Relaxed crystal structures

AgIn3P2Se2 (P-4m2), relaxed in r2SCAN:
{"group": "P-4m2", "cell": {"a": 4.192, "c": 12.234}, "sites": [["Ag", "1a", 0, 0, 0], ["In", "1d", 0, 0, 0.5], ["In", "2f", 0.5, 0.5, 0.2604], ["P", "2g", 0, 0.5, 0.3799], ["Se", "2g", 0, 0.5, 0.8676]]}

AgAl3P2Te2 (P-4m2), relaxed in r2SCAN:
{"group": "P-4m2", "cell": {"a": 4.049, "c": 12.28}, "sites": [["Ag", "1a", 0, 0, 0], ["Al", "1d", 0, 0, 0.5], ["Al", "2f", 0.5, 0.5, 0.287], ["P", "2g", 0, 0.5, 0.3936], ["Te", "2g", 0, 0.5, 0.846]]}
